Relaxed crystal structures

SiC (P3), relaxed in r2SCAN:
{"group": "P3", "cell": {"a": 13.421, "c": 5.058}, "sites": [["Si", "1a", 0, 0, 0.885], ["C", "1a", 0, 0, 0.4773], ["Si", "3d", 0.1586, 0.8944, 0.0245], ["C", "3d", 0.1592, 0.8946, 0.3982], ["Si", "3d", 0.8415, 0.1057, 0.0245], ["C", "3d", 0.8416, 0.1062, 0.3982], ["Si", "3d", 0.421, 0.0527, 0.0237], ["C", "3d", 0.4212, 0.0527, 0.3995], ["Si", "3d", 0.5788, 0.9473, 0.0237], ["C", "3d", 0.5789, 0.9473, 0.3996], ["Si", "3d", 0.316, 0.7894, 0.0238], ["C", "3d", 0.3162, 0.7895, 0.3994], ["Si", "3d", 0.6838, 0.2105, 0.0237], ["C", "3d", 0.6839, 0.2106, 0.3994], ["Si", "3d", 0.1266, 0.1447, 0.5193], ["C", "3d", 0.128, 0.1463, 0.8989], ["Si", "3d", 0.7542, 0.719, 0.5237], ["C", "3d", 0.7545, 0.7194, 0.8993], ["Si", "3d", 0.3868, 0.2988, 0.524], ["C", "3d", 0.3867, 0.2988, 0.8995], ["Si", "3d", 0.2284, 0.4043, 0.524], ["C", "3d", 0.2284, 0.4043, 0.8995], ["Si", "3d", 0.4386, 0.9299, 0.5238], ["C", "3d", 0.4385, 0.9299, 0.8995], ["Si", "3d", 0.5438, 0.1932, 0.5238], ["C", "3d", 0.5437, 0.1931, 0.8995], ["Si", "1b", "1/3", "2/3", 0.5239], ["C", "1b", "1/3", "2/3", 0.8994]]}

SiC (Pnma), relaxed in r2SCAN:
{"group": "Pnma", "cell": {"a": 5.076, "b": 27.719, "c": 5.331}, "sites": [["Si", "8d", 0.3245, 0.0295, 0.412], ["C", "8d", 0.6984, 0.0294, 0.4142], ["Si", "8d", 0.3246, 0.0836, 0.9162], ["C", "8d", 0.6981, 0.0837, 0.9156], ["Si", "8d", 0.3242, 0.1391, 0.4166], ["C", "8d", 0.6996, 0.1391, 0.4167], ["Si", "8d", 0.3241, 0.1946, 0.9167], ["C", "8d", 0.6995, 0.1946, 0.9165], ["Si", "4c", 0.3242, 0.25, 0.4166], ["C", "4c", 0.6995, 0.25, 0.4166]]}

SiC (Pmc21), relaxed in r2SCAN:
{"group": "Pmc2_1", "cell": {"a": 30.818, "b": 5.33, "c": 5.069}, "sites": [["Si", "2a", 0, 0.1556, 0.857], ["C", "2a", 0, 0.1654, 0.4793], ["Si", "4c", 0.0523, 0.6608, 0.0098], ["C", "4c", 0.0522, 0.6651, 0.3851], ["Si", "4c", 0.101, 0.1658, 0.0112], ["C", "4c", 0.1011, 0.1661, 0.3848], ["Si", "4c", 0.1509, 0.6664, 0.0107], ["C", "4c", 0.1509, 0.6669, 0.3862], ["Si", "4c", 0.2008, 0.1667, 0.0106], ["C", "4c", 0.2008, 0.1666, 0.386], ["Si", "4c", 0.2507, 0.6666, 0.0106], ["C", "4c", 0.2507, 0.6666, 0.3861], ["Si", "4c", 0.3005, 0.1667, 0.0106], ["C", "4c", 0.3005, 0.1666, 0.3861], ["Si", "4c", 0.3504, 0.6667, 0.0106], ["C", "4c", 0.3504, 0.6666, 0.3861], ["Si", "4c", 0.4003, 0.1667, 0.0106], ["C", "4c", 0.4003, 0.1666, 0.3861], ["Si", "4c", 0.4501, 0.6667, 0.0106], ["C", "4c", 0.4501, 0.6666, 0.3861], ["Si", "2b", 0.5, 0.1667, 0.0106], ["C", "2b", 0.5, 0.1666, 0.3861]]}
